Relaxed structures from a DFT study of these cases:
- tricarbonyl(trimethylenemethane)ruthenium adsorbed on a full inhibitor layer of 3-hexyne (bound by hexyne → C6H9* + ½ H2; 3.4 per nm²) on bare Co(0001)
- the reaction Ru(tmm)(CO)3 → C7H5O3Ru* + H* (by C-H scission; Ru(tmm)(CO)3 = tricarbonyl(trimethylenemethane)ruthenium) at a full inhibitor layer of 3-hexyne (bound by hexyne → C6H9* + ½ H2; 3.4 per nm²) on bare Co(0001)
- the reaction Ru(tmm)(CO)3 → Ru(tmm)(CO)2* + CO* (Ru(tmm)(CO)3 = tricarbonyl(trimethylenemethane)ruthenium) at a full inhibitor layer of 3-hexyne (bound by hexyne → C6H9* + ½ H2; 3.4 per nm²) on bare Co(0001)
- tricarbonyl(trimethylenemethane)ruthenium adsorbed on a full inhibitor layer of 3-hexyne (bound by hexyne → C6H9* + ½ H2; 3.4 per nm²), less one molecule per cell, on bare Co(0001)
- the reaction Ru(tmm)(CO)3 → C7H5O3Ru* + H* (by C-H scission; Ru(tmm)(CO)3 = tricarbonyl(trimethylenemethane)ruthenium) at a full inhibitor layer of 3-hexyne (bound by hexyne → C6H9* + ½ H2; 3.4 per nm²), less one molecule per cell, on bare Co(0001)

They can include metastable forms and reference structures, such as a clean host or a free molecule. Learned potentials proposed many of the starting structures, and made any amorphous part.

A slab (C31Co112H42O3Ru, net moment 197.8 μB), relaxed in r2SCAN+rVV10 with the first 56 atoms held:
189
Lattice="13.0347 0 0 -6.5174 11.2884 0 0 0 27.5" pbc="T T F"
Co 3.724 0.537 6
Co 10.242 0.537 6
Co -0.466 1.344 6
Co 6.052 1.344 6
Co 1.862 2.15 6
Co 8.38 2.15 6
Co 4.19 2.957 6
Co 10.707 2.957 6
Co 0 3.763 6
Co 6.517 3.763 6
Co 2.328 4.569 6
Co 8.845 4.569 6
Co -1.862 5.375 6
Co 4.655 5.375 6
Co 0.465 6.182 6
Co 6.983 6.182 6
Co -3.724 6.988 6
Co 2.793 6.988 6
Co -1.397 7.794 6
Co 5.121 7.794 6
Co 0.931 8.601 6
Co 7.448 8.601 6
Co -3.259 9.407 6
Co 3.259 9.407 6
Co -0.931 10.213 6
Co 5.586 10.213 6
Co -5.121 11.02 6
Co 1.397 11.02 6
Co 5.121 0.269 8.001
Co 11.638 0.269 8.001
Co 0.931 1.075 8.001
Co 7.448 1.075 8.001
Co 3.259 1.881 8.001
Co 9.776 1.881 8.001
Co -0.931 2.688 8.001
Co 5.586 2.688 8.001
Co 1.397 3.494 8.001
Co 7.914 3.494 8.001
Co 3.724 4.3 8.001
Co 10.242 4.3 8.001
Co -0.465 5.107 8.001
Co 6.052 5.107 8.001
Co 1.862 5.913 8.001
Co 8.38 5.913 8.001
Co -2.328 6.719 8.001
Co 4.19 6.719 8.001
Co 0 7.526 8.001
Co 6.517 7.526 8.001
Co -4.19 8.332 8.001
Co 2.328 8.332 8.001
Co -1.862 9.138 8.001
Co 4.655 9.138 8.001
Co 0.466 9.945 8.001
Co 6.983 9.945 8.001
Co -3.724 10.751 8.001
Co 2.793 10.751 8.001
Co -0.453 1.34 10.036
Co 6.047 1.329 10.048
Co 10.691 2.944 10.044
Co -0.006 3.794 10.026
Co 2.347 4.576 10.042
Co -1.85 5.384 10.038
Co -3.728 6.992 10.029
Co 2.799 7.005 10.041
Co -1.384 7.822 10.035
Co 1.418 11.017 10.029
Co 3.734 0.547 10.1
Co 10.244 0.551 10.092
Co 1.879 2.148 10.063
Co 8.397 2.167 10.066
Co 4.173 2.955 10.078
Co 6.525 3.766 10.056
Co 8.835 4.584 10.064
Co 4.656 5.348 10.057
Co 0.462 6.191 10.062
Co 6.975 6.191 10.094
Co 5.14 7.805 10.075
Co 0.948 8.608 10.059
Co 7.444 8.59 10.059
Co -3.241 9.424 10.079
Co 3.275 9.407 10.092
Co -0.946 10.216 10.091
Co 5.583 10.218 10.071
Co -5.094 11.024 10.064
Co 7.47 1.116 11.917
Co -0.943 2.697 11.902
Co 5.595 2.68 11.925
Co 1.327 3.499 11.94
Co 10.261 4.302 11.919
Co -2.338 6.733 11.93
Co 4.207 6.717 11.918
Co 7.021 9.945 11.941
Co 11.712 0.28 12.031
Co 0.931 1.093 12.007
Co 1.887 5.89 11.968
Co 8.442 5.93 12.041
Co -0.008 7.554 12.005
Co -4.178 8.351 11.96
Co 0.49 9.965 11.956
Co 2.736 10.707 12.045
Co -3.707 10.752 12.03
Co 5.16 0.297 12.111
Co 3.299 1.853 12.137
Co 9.765 1.921 12.105
Co 7.892 3.561 12.062
Co 3.703 4.29 12.101
Co -0.512 5.115 12.052
Co 6.003 5.079 12.052
Co 6.506 7.561 12.095
Co 2.298 8.254 12.069
Co -1.815 9.1 12.134
Co 4.639 9.195 12.096
H -2.839 8.035 12.968
C 10.203 0.525 13.424
C 0.465 6.16 13.443
C 1.73 2.283 13.504
C 2.611 3.338 13.49
C 7.469 4.903 13.543
C 6.978 6.19 13.467
C 1.407 7.157 13.542
C -0.793 9.994 13.591
C 4.212 10.535 13.55
C 3.884 0.305 13.915
H 0.253 9.766 13.917
H -3.365 10.755 13.967
C -0.411 5.261 14.098
C 6.557 7.364 14.14
C 9.805 1.663 14.166
C 3.366 4.326 14.159
C -1.263 11.202 14.216
H 2.825 5.228 14.425
H 3.551 1.159 14.49
H 8.786 1.635 14.546
H -1.476 2.901 14.482
H 0.044 4.344 14.465
H 5.548 7.309 14.549
H 0.072 1.548 14.621
H -4.498 8.074 14.609
H 5.083 3.159 14.684
H 8.798 3.791 14.731
H -2.503 5.194 14.68
H -1.791 6.807 14.661
H 1.513 0.627 14.841
C 1.146 1.656 14.763
H 3.061 7.481 14.838
H 7.288 9.31 14.758
C 7.809 4.223 14.858
C -1.592 5.758 14.891
C 1.971 7.59 14.885
C 7.502 8.249 14.915
H 4.554 8.922 14.923
H 7.142 3.368 14.999
H 1.795 8.661 15
C 4.475 10.007 14.954
C 10.791 2.381 15.057
C 4.515 4.008 15.066
H 5.192 4.858 15.138
H 7.087 0.435 15.234
C 6.007 0.538 15.271
H 5.467 10.365 15.254
H 2.434 10.401 15.596
H 5.654 1.485 15.66
H 11.301 1.678 15.727
H 10.301 3.12 15.691
H 1.111 3.43 16.03
H -1.398 5.674 15.967
H 1.572 5.781 16.034
H 8.542 5.916 15.992
H 7.429 8.051 15.991
C 3.444 10.413 16.007
C 1.439 2.39 16.067
H 4.169 3.772 16.081
C 7.815 5.112 16.093
C 1.433 6.861 16.11
Ru -1.525 10.076 16.107
H 0.37 7.058 16.244
H 2.505 2.383 16.297
H 6.84 5.563 16.284
H 10.135 0.128 16.393
C -2.489 8.509 16.629
H 0.925 1.899 16.895
H 3.465 9.725 16.853
H 8.087 4.523 16.971
H 1.951 7.21 17.005
O -3.036 7.61 17.095
C 0 9.652 17.122
C -2.493 11.139 17.317
O 0.833 9.526 17.909
O 3.541 0.468 18.161

A slab (C31Co112H42O3Ru, net moment 198 μB), relaxed in r2SCAN+rVV10 with the first 56 atoms held:
189
Lattice="13.0347 0 0 -6.5174 11.2884 0 0 0 27.5" pbc="T T F"
Co 3.724 0.537 6
Co 10.242 0.537 6
Co -0.466 1.344 6
Co 6.052 1.344 6
Co 1.862 2.15 6
Co 8.38 2.15 6
Co 4.19 2.957 6
Co 10.707 2.957 6
Co 0 3.763 6
Co 6.517 3.763 6
Co 2.328 4.569 6
Co 8.845 4.569 6
Co -1.862 5.375 6
Co 4.655 5.375 6
Co 0.465 6.182 6
Co 6.983 6.182 6
Co -3.724 6.988 6
Co 2.793 6.988 6
Co -1.397 7.794 6
Co 5.121 7.794 6
Co 0.931 8.601 6
Co 7.448 8.601 6
Co -3.259 9.407 6
Co 3.259 9.407 6
Co -0.931 10.213 6
Co 5.586 10.213 6
Co -5.121 11.02 6
Co 1.397 11.02 6
Co 5.121 0.269 8.001
Co 11.638 0.269 8.001
Co 0.931 1.075 8.001
Co 7.448 1.075 8.001
Co 3.259 1.881 8.001
Co 9.776 1.881 8.001
Co -0.931 2.688 8.001
Co 5.586 2.688 8.001
Co 1.397 3.494 8.001
Co 7.914 3.494 8.001
Co 3.724 4.3 8.001
Co 10.242 4.3 8.001
Co -0.465 5.107 8.001
Co 6.052 5.107 8.001
Co 1.862 5.913 8.001
Co 8.38 5.913 8.001
Co -2.328 6.719 8.001
Co 4.19 6.719 8.001
Co 0 7.526 8.001
Co 6.517 7.526 8.001
Co -4.19 8.332 8.001
Co 2.328 8.332 8.001
Co -1.862 9.138 8.001
Co 4.655 9.138 8.001
Co 0.466 9.945 8.001
Co 6.983 9.945 8.001
Co -3.724 10.751 8.001
Co 2.793 10.751 8.001
Co -0.457 1.343 10.034
Co 6.049 1.335 10.037
Co 10.695 2.948 10.049
Co -0.002 3.793 10.049
Co -1.842 5.386 10.046
Co -3.727 6.985 10.033
Co 2.796 6.998 10.048
Co -1.391 7.827 10.046
Co -5.109 11.018 10.042
Co 1.416 11.021 10.029
Co 3.732 0.54 10.068
Co 10.242 0.551 10.087
Co 1.864 2.151 10.059
Co 8.398 2.17 10.064
Co 4.175 2.96 10.068
Co 6.528 3.767 10.066
Co 2.339 4.569 10.071
Co 8.841 4.58 10.065
Co 4.651 5.345 10.07
Co 0.467 6.185 10.078
Co 6.972 6.183 10.097
Co 5.134 7.799 10.078
Co 0.948 8.612 10.054
Co 7.439 8.582 10.052
Co -3.24 9.405 10.057
Co 3.272 9.413 10.088
Co -0.945 10.208 10.088
Co 5.581 10.211 10.064
Co 7.474 1.126 11.918
Co -0.936 2.694 11.908
Co 5.59 2.666 11.931
Co 10.271 4.307 11.93
Co 4.206 6.713 11.934
Co -2.321 6.753 11.924
Co 7.002 9.931 11.932
Co 5.154 0.299 12.04
Co 11.714 0.275 12.016
Co 0.937 1.06 12
Co 3.285 1.82 12.031
Co 1.332 3.49 11.996
Co 1.901 5.893 12.008
Co 8.456 5.936 12.036
Co -0.031 7.582 11.989
Co -4.173 8.327 11.956
Co 2.307 8.273 12.049
Co 0.493 9.986 11.957
Co -3.733 10.738 11.977
Co 2.746 10.726 12.05
Co 9.769 1.922 12.095
Co 7.895 3.565 12.069
Co 3.705 4.268 12.114
Co -0.506 5.128 12.097
Co 6.004 5.074 12.066
Co 6.51 7.556 12.091
Co 4.632 9.192 12.089
Co -1.843 9.165 12.208
H -3.335 9.38 13.017
C 10.261 0.544 13.438
C 0.505 6.191 13.44
C 1.8 2.106 13.498
C 2.679 3.166 13.477
C 7.504 4.907 13.549
C 6.999 6.19 13.462
C 1.365 7.268 13.497
C -0.775 10.17 13.554
C 4.218 10.537 13.554
H 0.316 9.921 13.756
C 9.921 1.73 14.139
C 6.598 7.37 14.139
C 3.405 4.153 14.173
C -0.447 5.427 14.152
H -1.162 2.635 14.275
H 2.819 5.008 14.487
H -3.234 10.854 14.506
C -1.106 11.218 14.486
H 0.169 1.236 14.578
H 8.935 1.742 14.598
H 5.162 3.013 14.624
H -0.101 4.481 14.558
H -1.713 7.123 14.555
H 5.592 7.338 14.552
H -4.434 7.976 14.644
H 2.234 8.863 14.622
H 7.436 9.294 14.708
C 1.21 1.5 14.769
H 8.86 3.869 14.783
C 1.717 7.922 14.817
H 1.698 0.542 14.948
C 10.974 2.507 14.884
C 7.847 4.252 14.878
H -2.475 5.576 14.926
C -1.526 6.117 14.947
C 7.57 8.227 14.91
H 4.444 8.877 14.895
C 4.532 9.963 14.931
C 4.08 0.112 14.996
H 7.22 3.366 15.005
C 4.582 3.838 15.043
H 5.236 4.704 15.132
H 5.59 10.165 15.127
H 7.448 0.261 15.173
H 10.635 3.504 15.16
H 3.495 6.783 15.313
H 0.766 8.19 15.295
C 6.404 0.476 15.385
H 3.818 1.089 15.38
H 6.218 1.46 15.801
H 11.276 2.002 15.811
C 2.546 7.076 15.771
H 0.842 3.335 15.889
H 2.629 10.386 15.91
C 1.313 2.36 16.023
H -1.225 6.214 15.999
H 7.448 8.075 15.987
H 4.265 3.559 16.058
C 7.776 5.135 16.117
H 8.491 5.956 16.058
H 2.013 6.166 16.061
C 3.698 10.494 16.094
H 10.409 0.258 16.29
H 2.351 2.533 16.308
H 6.786 5.568 16.266
Ru -1.265 10.216 16.422
H 2.766 7.638 16.679
C -2.494 8.801 16.842
H 0.818 1.859 16.858
H 8.02 4.544 17.003
H 3.934 9.936 17.003
O -3.212 7.978 17.197
C 0.197 9.402 17.364
C 4.735 0.065 17.805
O 1.051 9.009 18.024
O 4.403 0.784 18.636

A slab (C24Co112H36, net moment 197.8 μB), relaxed in r2SCAN+rVV10 with the first 56 atoms held:
172
Lattice="13.0347 0 0 -6.5174 11.2884 0 0 0 25" pbc="T T F"
Co 3.724 0.537 6
Co 10.242 0.537 6
Co -0.466 1.344 6
Co 6.052 1.344 6
Co 1.862 2.15 6
Co 8.38 2.15 6
Co 4.19 2.957 6
Co 10.707 2.957 6
Co 0 3.763 6
Co 6.517 3.763 6
Co 2.328 4.569 6
Co 8.845 4.569 6
Co -1.862 5.375 6
Co 4.655 5.375 6
Co 0.465 6.182 6
Co 6.983 6.182 6
Co -3.724 6.988 6
Co 2.793 6.988 6
Co -1.397 7.794 6
Co 5.121 7.794 6
Co 0.931 8.601 6
Co 7.448 8.601 6
Co -3.259 9.407 6
Co 3.259 9.407 6
Co -0.931 10.213 6
Co 5.586 10.213 6
Co -5.121 11.02 6
Co 1.397 11.02 6
Co 5.121 0.269 8.001
Co 11.638 0.269 8.001
Co 0.931 1.075 8.001
Co 7.448 1.075 8.001
Co 3.259 1.881 8.001
Co 9.776 1.881 8.001
Co -0.931 2.688 8.001
Co 5.586 2.688 8.001
Co 1.397 3.494 8.001
Co 7.914 3.494 8.001
Co 3.724 4.3 8.001
Co 10.242 4.3 8.001
Co -0.465 5.107 8.001
Co 6.052 5.107 8.001
Co 1.862 5.913 8.001
Co 8.38 5.913 8.001
Co -2.328 6.719 8.001
Co 4.19 6.719 8.001
Co 0 7.526 8.001
Co 6.517 7.526 8.001
Co -4.19 8.332 8.001
Co 2.328 8.332 8.001
Co -1.862 9.138 8.001
Co 4.655 9.138 8.001
Co 0.466 9.945 8.001
Co 6.983 9.945 8.001
Co -3.724 10.751 8.001
Co 2.793 10.751 8.001
Co 3.728 0.549 10.044
Co -0.454 1.342 10.049
Co 6.058 1.355 10.036
Co -1.838 5.377 10.05
Co -3.724 6.985 10.026
Co -1.387 7.809 10.022
Co -3.261 9.415 10.031
Co -0.929 10.225 10.034
Co -5.118 11.028 10.047
Co 1.412 11.028 10.04
Co 10.239 0.547 10.096
Co 1.867 2.159 10.071
Co 8.402 2.166 10.079
Co 10.698 2.941 10.058
Co 4.182 2.971 10.076
Co 0.003 3.791 10.063
Co 6.529 3.775 10.075
Co 2.338 4.578 10.089
Co 8.843 4.575 10.065
Co 4.655 5.351 10.078
Co 0.471 6.187 10.092
Co 6.975 6.187 10.105
Co 2.794 7.002 10.062
Co 5.137 7.796 10.078
Co 0.945 8.611 10.066
Co 7.435 8.584 10.056
Co 3.263 9.412 10.092
Co 5.575 10.212 10.063
Co 7.448 1.1 11.947
Co -0.931 2.685 11.929
Co 10.277 4.302 11.933
Co 4.201 6.725 11.941
Co -2.334 6.751 11.918
Co -4.171 8.348 11.934
Co -1.871 9.159 11.947
Co 7.012 9.935 11.934
Co 5.136 0.261 11.964
Co 11.711 0.26 12.026
Co 0.946 1.064 12.026
Co 3.32 1.817 12.031
Co 5.606 2.654 11.95
Co 1.342 3.49 12.029
Co 1.89 5.912 12.042
Co 8.465 5.933 12.031
Co -0.056 7.619 12.009
Co 0.448 9.987 11.954
Co -3.714 10.74 11.951
Co 9.771 1.911 12.11
Co 7.901 3.557 12.073
Co 3.722 4.28 12.118
Co -0.503 5.126 12.103
Co 6.012 5.081 12.084
Co 6.513 7.559 12.11
Co 2.283 8.292 12.078
Co 4.624 9.183 12.067
Co 2.717 10.719 12.067
C 10.243 0.507 13.444
C 0.475 6.211 13.445
C 1.921 2.074 13.498
C 2.706 3.208 13.477
C 7.046 6.197 13.477
C 1.284 7.332 13.521
C 4.202 10.498 13.54
C 7.536 4.907 13.556
C 6.695 7.396 14.149
C 9.953 1.694 14.156
C 3.495 4.136 14.187
C -0.47 5.432 14.154
H -1.037 2.334 14.357
H 2.977 5.033 14.516
H -1.811 7.086 14.482
H -4.307 8.036 14.489
H 0.608 0.78 14.617
H 8.968 1.744 14.614
H -0.107 4.5 14.58
H 5.707 7.399 14.606
H 5.122 2.813 14.668
H 2.07 8.934 14.703
H 7.543 9.325 14.685
C 1.529 1.352 14.781
H 8.939 3.895 14.767
H 4.261 8.799 14.834
C 11.048 2.414 14.896
C 7.918 4.256 14.878
H -2.5 5.527 14.926
C -1.577 6.111 14.923
C 1.536 7.998 14.862
C 7.717 8.258 14.853
C 4.471 9.868 14.901
H 2.31 0.602 14.959
H 7.311 3.357 15.017
H 10.833 3.474 15.025
C 4.638 3.713 15.059
H 5.382 4.504 15.127
H 5.546 9.943 15.094
H 0.554 8.276 15.266
H 3.28 6.876 15.494
H 0.674 3.06 15.822
H 11.205 1.994 15.899
C 2.282 7.128 15.864
H 7.697 8.085 15.936
H 2.635 10.542 15.869
C 1.377 2.246 16.006
H 8.545 5.973 16.043
H 1.747 6.193 16.049
H -1.285 6.274 15.97
H 4.295 3.497 16.08
C 7.845 5.14 16.116
C 3.703 10.462 16.079
H 10.579 0.168 16.334
H 2.329 2.689 16.294
H 6.849 5.559 16.271
H 2.396 7.65 16.816
H 1.002 1.666 16.853
H 8.109 4.556 17.001
H 3.831 9.827 16.96

A slab (C31Co112H42O3Ru, net moment 196.2 μB), relaxed in r2SCAN+rVV10 with the first 56 atoms held:
189
Lattice="13.0347 0 0 -6.5174 11.2884 0 0 0 27.5" pbc="T T F"
Co 3.724 0.537 6
Co 10.242 0.537 6
Co -0.466 1.344 6
Co 6.052 1.344 6
Co 1.862 2.15 6
Co 8.38 2.15 6
Co 4.19 2.957 6
Co 10.707 2.957 6
Co 0 3.763 6
Co 6.517 3.763 6
Co 2.328 4.569 6
Co 8.845 4.569 6
Co -1.862 5.375 6
Co 4.655 5.375 6
Co 0.465 6.182 6
Co 6.983 6.182 6
Co -3.724 6.988 6
Co 2.793 6.988 6
Co -1.397 7.794 6
Co 5.121 7.794 6
Co 0.931 8.601 6
Co 7.448 8.601 6
Co -3.259 9.407 6
Co 3.259 9.407 6
Co -0.931 10.213 6
Co 5.586 10.213 6
Co -5.121 11.02 6
Co 1.397 11.02 6
Co 5.121 0.269 8.001
Co 11.638 0.269 8.001
Co 0.931 1.075 8.001
Co 7.448 1.075 8.001
Co 3.259 1.881 8.001
Co 9.776 1.881 8.001
Co -0.931 2.688 8.001
Co 5.586 2.688 8.001
Co 1.397 3.494 8.001
Co 7.914 3.494 8.001
Co 3.724 4.3 8.001
Co 10.242 4.3 8.001
Co -0.465 5.107 8.001
Co 6.052 5.107 8.001
Co 1.862 5.913 8.001
Co 8.38 5.913 8.001
Co -2.328 6.719 8.001
Co 4.19 6.719 8.001
Co 0 7.526 8.001
Co 6.517 7.526 8.001
Co -4.19 8.332 8.001
Co 2.328 8.332 8.001
Co -1.862 9.138 8.001
Co 4.655 9.138 8.001
Co 0.466 9.945 8.001
Co 6.983 9.945 8.001
Co -3.724 10.751 8.001
Co 2.793 10.751 8.001
Co -0.441 1.345 10.047
Co 6.049 1.339 10.033
Co 8.417 2.174 10.04
Co 10.703 2.959 10.043
Co 0.001 3.804 10.027
Co 2.356 4.578 10.029
Co 4.657 5.341 10.048
Co -1.85 5.394 10.035
Co 0.46 6.192 10.049
Co -3.739 6.99 10.028
Co 2.798 7 10.033
Co -1.399 7.831 10.027
Co 0.948 8.611 10.037
Co -3.258 9.421 10.025
Co 1.421 11.018 9.996
Co 3.72 0.573 10.116
Co 10.255 0.559 10.077
Co 1.891 2.146 10.075
Co 4.175 2.946 10.136
Co 6.523 3.736 10.062
Co 8.836 4.597 10.071
Co 6.972 6.19 10.1
Co 5.139 7.795 10.084
Co 7.429 8.596 10.08
Co 3.286 9.403 10.062
Co -0.943 10.22 10.061
Co 5.588 10.216 10.088
Co -5.118 11.021 10.081
Co 7.503 1.116 11.861
Co -0.927 2.709 11.906
Co 1.361 3.506 11.918
Co 10.264 4.306 11.922
Co 4.194 6.701 11.918
Co -2.326 6.764 11.93
Co 0.526 9.977 11.924
Co 11.688 0.3 12.03
Co 5.607 2.647 12.002
Co 7.925 3.58 12.044
Co -0.532 5.135 12.05
Co 5.998 5.051 12.009
Co 1.862 5.896 11.96
Co -0.038 7.578 11.964
Co -4.183 8.346 11.957
Co 2.304 8.25 12.024
Co 6.996 9.945 12.015
Co -3.707 10.687 11.996
Co 2.758 10.703 11.985
Co 5.174 0.273 12.066
Co 0.943 1.133 12.061
Co 9.782 1.926 12.107
Co 3.689 4.304 12.115
Co 8.425 5.946 12.104
Co 6.478 7.538 12.127
Co -1.835 9.159 12.103
Co 4.638 9.194 12.103
Co 3.311 1.784 12.52
H -3.646 7.062 12.991
C 10.109 0.487 13.421
C 0.401 6.229 13.432
C 2.657 3.404 13.54
C 6.78 6.053 13.489
C 1.374 7.194 13.487
C -0.838 9.984 13.5
C 4.828 1.442 13.647
C 1.645 2.459 13.586
C 7.458 4.859 13.557
C 4.171 10.524 13.552
C -4.407 10.623 13.684
O 0.291 9.881 13.983
C -0.556 5.421 14.094
C 9.605 1.584 14.155
O 5.601 2.209 14.206
C 3.255 4.499 14.203
C 6.279 7.172 14.188
O -5.517 10.532 14.164
H 2.573 5.331 14.323
Ru -2.496 10.889 14.317
H 8.545 1.523 14.398
H 5.215 7.106 14.423
H -0.235 2.482 14.48
H -0.199 4.47 14.468
H -1.887 7.052 14.606
H 8.89 3.841 14.689
H 2.2 8.755 14.655
C 0.779 2.252 14.812
C 7.862 4.152 14.838
H -2.612 5.451 14.786
C 1.972 7.701 14.782
H 7.285 3.232 14.924
H 10.869 3.227 14.875
H 5.306 4.469 14.927
C -1.685 6.017 14.898
H 2.94 7.203 14.925
H 4.479 8.9 14.92
H 8.163 7.813 14.953
C 4.41 9.986 14.957
H 0.737 1.193 15.065
C 10.454 2.271 15.205
C 7.107 7.879 15.218
C 4.288 4.44 15.299
H 6.849 8.925 15.308
H 5.403 10.336 15.251
H 11.294 1.634 15.488
H 2.372 10.432 15.633
H 1.161 4.141 15.841
H 4.198 3.528 15.894
H 0.126 7.975 15.877
C -2.827 9.499 15.887
H 4.144 5.296 15.964
H -1.425 6.017 15.964
C 1.101 7.506 16.015
C 3.39 10.4 16.025
H 9.864 2.464 16.105
C 1.084 3.077 16.06
H -3.74 8.975 16.145
H -0.307 10.363 16.089
C -1.078 11.118 16.103
C 3.153 0.5 16.176
H 5.75 0.861 16.217
C 7.785 4.919 16.152
H 8.454 5.779 16.157
H 0.942 6.447 16.228
H 6.964 7.417 16.199
H 2.101 0.284 16.304
H 3.474 1.524 16.321
H 10.127 0.093 16.438
H 6.775 5.266 16.371
C -2.406 10.757 16.411
H 2.011 2.781 16.543
H 0.276 2.942 16.785
H 1.578 7.958 16.888
H 3.413 9.685 16.85
H 8.089 4.254 16.964

A slab (C31Co112H42O3Ru, net moment 197.3 μB), relaxed in r2SCAN+rVV10 with the first 56 atoms held:
189
Lattice="13.0347 0 0 -6.5174 11.2884 0 0 0 27.5" pbc="T T F"
Co 3.724 0.537 6
Co 10.242 0.537 6
Co -0.466 1.344 6
Co 6.052 1.344 6
Co 1.862 2.15 6
Co 8.38 2.15 6
Co 4.19 2.957 6
Co 10.707 2.957 6
Co 0 3.763 6
Co 6.517 3.763 6
Co 2.328 4.569 6
Co 8.845 4.569 6
Co -1.862 5.375 6
Co 4.655 5.375 6
Co 0.465 6.182 6
Co 6.983 6.182 6
Co -3.724 6.988 6
Co 2.793 6.988 6
Co -1.397 7.794 6
Co 5.121 7.794 6
Co 0.931 8.601 6
Co 7.448 8.601 6
Co -3.259 9.407 6
Co 3.259 9.407 6
Co -0.931 10.213 6
Co 5.586 10.213 6
Co -5.121 11.02 6
Co 1.397 11.02 6
Co 5.121 0.269 8.001
Co 11.638 0.269 8.001
Co 0.931 1.075 8.001
Co 7.448 1.075 8.001
Co 3.259 1.881 8.001
Co 9.776 1.881 8.001
Co -0.931 2.688 8.001
Co 5.586 2.688 8.001
Co 1.397 3.494 8.001
Co 7.914 3.494 8.001
Co 3.724 4.3 8.001
Co 10.242 4.3 8.001
Co -0.465 5.107 8.001
Co 6.052 5.107 8.001
Co 1.862 5.913 8.001
Co 8.38 5.913 8.001
Co -2.328 6.719 8.001
Co 4.19 6.719 8.001
Co 0 7.526 8.001
Co 6.517 7.526 8.001
Co -4.19 8.332 8.001
Co 2.328 8.332 8.001
Co -1.862 9.138 8.001
Co 4.655 9.138 8.001
Co 0.466 9.945 8.001
Co 6.983 9.945 8.001
Co -3.724 10.751 8.001
Co 2.793 10.751 8.001
Co 6.055 1.349 10.023
Co -0.442 1.351 10.047
Co 8.413 2.175 10.035
Co 10.705 2.962 10.044
Co 0.004 3.804 10.042
Co 2.346 4.571 10.049
Co 4.655 5.342 10.05
Co -1.845 5.393 10.04
Co -3.736 6.994 10.035
Co 2.798 7 10.034
Co -1.394 7.825 10.036
Co -3.251 9.415 10.023
Co 1.413 11.015 10.017
Co 3.715 0.573 10.071
Co 10.249 0.555 10.07
Co 1.886 2.15 10.095
Co 4.178 2.952 10.127
Co 6.524 3.745 10.058
Co 8.839 4.602 10.069
Co 0.462 6.197 10.056
Co 6.973 6.192 10.108
Co 5.141 7.793 10.085
Co 0.948 8.619 10.055
Co 7.43 8.593 10.085
Co 3.281 9.408 10.071
Co -0.937 10.21 10.059
Co 5.586 10.207 10.078
Co -5.136 11.023 10.061
Co 7.507 1.116 11.871
Co -0.929 2.708 11.917
Co 10.269 4.312 11.921
Co 4.195 6.704 11.918
Co -2.326 6.764 11.94
Co -3.732 10.711 11.94
Co 5.167 0.274 11.979
Co 11.707 0.289 11.999
Co 5.623 2.652 11.987
Co 1.341 3.493 11.979
Co 7.934 3.581 12.031
Co 5.998 5.051 12.014
Co 1.864 5.898 11.963
Co -0.034 7.583 11.977
Co -4.174 8.346 11.967
Co 2.306 8.259 12.03
Co 6.99 9.93 12.014
Co 0.508 9.979 11.973
Co 2.756 10.714 12.009
Co 0.946 1.135 12.072
Co 9.781 1.926 12.076
Co 3.693 4.301 12.111
Co -0.524 5.146 12.063
Co 8.428 5.947 12.115
Co 6.477 7.528 12.145
Co -1.838 9.164 12.107
Co 4.629 9.187 12.099
Co 3.323 1.8 12.389
H -3.642 7.064 13.013
C 10.239 0.524 13.392
C 0.436 6.242 13.443
C 2.616 3.442 13.533
C 6.773 6.03 13.513
C 1.41 7.204 13.497
C 4.191 10.517 13.539
C 4.815 1.386 13.61
C 1.764 2.358 13.632
C 7.463 4.84 13.561
C -0.895 9.962 13.59
C -4.425 10.452 13.626
C 9.895 1.688 14.117
O 5.617 2.195 14.071
C -0.501 5.427 14.116
O 0.209 9.812 14.1
O -5.524 10.311 14.111
C 3.296 4.473 14.213
C 6.277 7.139 14.226
Ru -2.523 10.901 14.245
H -1.145 2.453 14.321
H 2.707 5.376 14.308
H 5.205 7.092 14.425
H -0.123 4.478 14.479
H 8.904 1.684 14.565
H 8.873 3.748 14.655
H -1.791 7.076 14.656
H 2.203 8.758 14.696
C 7.858 4.093 14.824
H -2.57 5.5 14.784
C 2.03 7.691 14.791
H 0.449 1.2 14.898
C 10.962 2.406 14.897
H 7.249 3.192 14.899
C -1.625 6.029 14.926
H 3.026 7.236 14.876
C 1.326 1.841 14.996
H 5.308 4.491 15.034
H 4.487 8.934 14.96
C 4.429 10.021 14.959
H 8.141 7.792 15.068
H 10.682 3.426 15.16
H 5.423 10.373 15.249
H 2.131 1.162 15.313
C 4.283 4.299 15.34
C 7.076 7.808 15.306
H 6.779 8.838 15.457
H 2.38 10.444 15.613
H 11.193 1.882 15.835
H 4.258 3.292 15.758
H 6.257 0.101 15.859
C -3.086 10.055 15.911
C 5.175 0.158 15.986
H 0.174 3.412 16.008
H -1.379 5.992 15.995
H 0.253 7.902 16.01
C 3.401 10.486 15.996
C 1.106 2.857 16.114
H 4.033 5.012 16.133
C 1.226 7.411 16.053
H 1.92 3.576 16.18
C 7.828 4.833 16.155
H 8.496 5.694 16.155
H 1.072 6.339 16.197
H -3.912 9.393 16.172
H 10.101 0.221 16.316
H 4.873 1.154 16.309
H 6.925 7.283 16.253
H 6.827 5.171 16.419
C -2.001 10.362 16.769
H 8.163 4.147 16.938
H 1.76 7.797 16.925
H 3.457 9.85 16.882
H 1.054 2.324 17.067
C -1.579 9.71 17.874
H -2.145 8.876 18.275
H -0.643 9.967 18.357
